Relaxed crystal structures

SrHPO4 (P1), relaxed in r2SCAN+rVV10:
{"group": "P1", "cell": {"a": 7.2, "b": 6.741, "c": 7.208, "alpha": 94.65, "beta": 104.84, "gamma": 88.73}, "sites": [["Sr", "1a", 0.2947, 0.4345, 0.2725], ["Sr", "1a", 0.7218, 0.5345, 0.7691], ["Sr", "1a", 0.2031, 0.8205, 0.7085], ["Sr", "1a", 0.8444, 0.1371, 0.34], ["P", "1a", 0.2233, 0.3515, 0.7415], ["P", "1a", 0.8009, 0.61, 0.3192], ["P", "1a", 0.297, 0.9264, 0.2423], ["P", "1a", 0.7096, 0.0364, 0.8085], ["O", "1a", 0.3441, 0.2825, 0.9464], ["O", "1a", 0.6928, 0.6863, 0.113], ["O", "1a", 0.3597, 0.4685, 0.6583], ["O", "1a", 0.6585, 0.4864, 0.3886], ["O", "1a", 0.1464, 0.168, 0.6107], ["O", "1a", 0.8708, 0.7908, 0.4572], ["O", "1a", 0.0679, 0.487, 0.7908], ["O", "1a", 0.9601, 0.4758, 0.2776], ["O", "1a", 0.3424, 0.8057, 0.0705], ["O", "1a", 0.6941, 0.1798, 0.9809], ["O", "1a", 0.471, 0.0812, 0.3248], ["O", "1a", 0.5611, 0.8732, 0.7564], ["O", "1a", 0.1223, 0.0639, 0.181], ["O", "1a", 0.9133, 0.9272, 0.8666], ["O", "1a", 0.2812, 0.7914, 0.3933], ["O", "1a", 0.7049, 0.1616, 0.639], ["H", "1a", 0.4816, 0.2362, 0.9552], ["H", "1a", 0.5579, 0.7405, 0.1006], ["H", "1a", 0.5398, 0.0927, 0.4681], ["H", "1a", 0.9984, 0.987, 0.9962]]}

Sr2(SO4)2·H2O (P3121), relaxed in r2SCAN+rVV10:
{"group": "P3_121", "cell": {"a": 7.166, "c": 13.033}, "sites": [["Sr", "3a", 0.4359, 0, "1/3"], ["Sr", "3b", 0.4521, 0, "5/6"], ["S", "6c", 0.442, -0.0015, 0.5842], ["O", "6c", 0.3914, 0.1386, 0.5204], ["O", "6c", 0.5007, 0.8742, 0.5137], ["O", "6c", 0.2531, 0.854, 0.6484], ["O", "6c", 0.6206, 0.1289, 0.6557], ["O", "3a", 0.0774, 0, "1/3"], ["H", "6c", 0.0447, 0.0993, 0.3681]]}

Sr2(HSO4)2(SO4) (C2/c), relaxed in r2SCAN+rVV10:
{"group": "C2/c", "cell": {"a": 8.857, "b": 11.409, "c": 10.578, "beta": 117.9}, "sites": [["Sr", "8f", 0.7726, 0.8977, 0.9026], ["S", "4e", 0, 0.8929, 0.25], ["S", "8f", 0.378, 0.8426, 0.9492], ["O", "8f", 0.0425, 0.9669, 0.1558], ["O", "8f", 0.8522, 0.8189, 0.1553], ["O", "8f", 0.4399, 0.919, 0.8725], ["O", "8f", 0.3221, 0.904, 1.0415], ["O", "8f", 0.2116, 0.7902, 0.8208], ["O", "8f", 0.4901, 0.7467, 0.0243], ["H", "8f", 0.3155, 0.7866, 0.1517]]}

Sr2(HSO4)2(SO4) (C2/c), relaxed in r2SCAN+rVV10:
{"group": "C2/c", "cell": {"a": 6.735, "b": 11.847, "c": 11.662, "beta": 103.65}, "sites": [["Sr", "8f", 0.8342, 0.8621, 0.9045], ["S", "4e", 0, 0.8832, 0.25], ["S", "8f", 0.3244, 0.8807, 0.9224], ["O", "8f", 0.1552, 0.9566, 0.2145], ["O", "8f", 0.8965, 0.8142, 0.1486], ["O", "8f", 0.4538, 0.9629, 0.8625], ["O", "8f", 0.1914, 0.9501, 0.9767], ["O", "8f", 0.1989, 0.8127, 0.8282], ["O", "8f", 0.4822, 0.821, 0.0064], ["H", "8f", 0.3508, 0.9878, 0.3051]]}

SrSO4·H2O (C2/c), relaxed in r2SCAN+rVV10:
{"group": "C2/c", "cell": {"a": 6.917, "b": 8.7, "c": 8.766, "beta": 109.96}, "sites": [["Sr", "4b", 0, 0.5, 0], ["S", "4e", 0, 0.172, 0.25], ["O", "8f", 0.1413, 0.077, 0.3781], ["O", "8f", 0.1217, 0.2743, 0.1794], ["O", "4e", 0, 0.6592, 0.25], ["H", "8f", 0.1236, 0.7243, 0.2733]]}

SrSO4·H2O (P32), relaxed in r2SCAN+rVV10:
{"group": "P3_2", "cell": {"a": 7.281, "c": 6.608}, "sites": [["Sr", "3a", 0.4546, -0.0035, 0], ["S", "3a", 0.444, 0.0021, 0.5088], ["O", "3a", 0.4007, 0.153, 0.3983], ["O", "3a", 0.4744, 0.8701, 0.3562], ["O", "3a", 0.2656, 0.8661, 0.6451], ["O", "3a", 0.6365, 0.1177, 0.6366], ["O", "3a", 0.0845, 0.9533, 0.0286], ["H", "3a", -0.0013, 0.8069, -0.0127], ["H", "3a", 0.0557, 0.0308, 0.9215]]}

Sr(OH)2·H2O (Pmc21), relaxed in r2SCAN+rVV10:
{"group": "Pmc2_1", "cell": {"a": 3.585, "b": 5.718, "c": 7.102}, "sites": [["Sr", "2a", 0, 0.0779, 0], ["O", "2b", 0.5, 0.9094, 0.2228], ["O", "2a", 0, 0.3284, 0.3818], ["O", "2b", 0.5, 0.4339, 0.0426], ["H", "2b", 0.5, 0.7431, 0.1947], ["H", "2a", 0, 0.411, 0.2639], ["H", "4c", 0.2912, 0.5303, 0.9791]]}

Sr2(HSO4)2(SO4) (C2/c), relaxed in r2SCAN+rVV10:
{"group": "C2/c", "cell": {"a": 8.68, "b": 11.591, "c": 10.724, "beta": 117.9}, "sites": [["Sr", "8f", 0.7796, 0.8923, 0.9051], ["S", "4e", 0, 0.8909, 0.25], ["S", "8f", 0.3673, 0.8478, 0.9414], ["O", "8f", 0.0484, 0.9636, 0.1599], ["O", "8f", 0.8509, 0.8181, 0.1532], ["O", "8f", 0.4496, 0.8946, 0.8614], ["O", "8f", 0.3206, 0.9292, 0.0196], ["O", "8f", 0.1912, 0.7992, 0.8196], ["O", "8f", 0.4647, 0.7499, 0.0302], ["H", "8f", 0.3865, 0.721, 0.1379]]}

Sr2(HSO4)2(SO4) (P-1), relaxed in r2SCAN+rVV10:
{"group": "P-1", "cell": {"a": 6.822, "b": 6.84, "c": 11.616, "alpha": 95.23, "beta": 104.18, "gamma": 60.9}, "sites": [["Sr", "2i", 0.144, 0.7275, 0.7585], ["Sr", "2i", 0.4577, 0.7511, 0.4226], ["S", "2i", 0.2929, 0.772, 0.0937], ["S", "2i", 0.6251, 0.7485, 0.7438], ["S", "2i", 0.9611, 0.7596, 0.4155], ["O", "2i", 0.4004, 0.8815, 0.0343], ["O", "2i", 0.0843, 0.9441, 0.1243], ["O", "2i", 0.2529, 0.6227, 1.004], ["O", "2i", 0.4702, 0.6459, 0.1998], ["O", "2i", 0.7101, 0.8749, 0.6964], ["O", "2i", 0.4393, 0.8844, 0.8038], ["O", "2i", 0.5611, 0.6157, 0.6525], ["O", "2i", 0.8391, 0.5932, 0.8422], ["O", "2i", 0.016, 0.8997, 0.353], ["O", "2i", 0.7517, 0.9023, 0.4628], ["O", "2i", 0.9143, 0.6013, 0.3357], ["O", "2i", 0.1651, 0.6424, 0.516], ["H", "2i", 0.4738, 0.954, 0.094], ["H", "2i", 0.7975, 0.5354, 0.903]]}
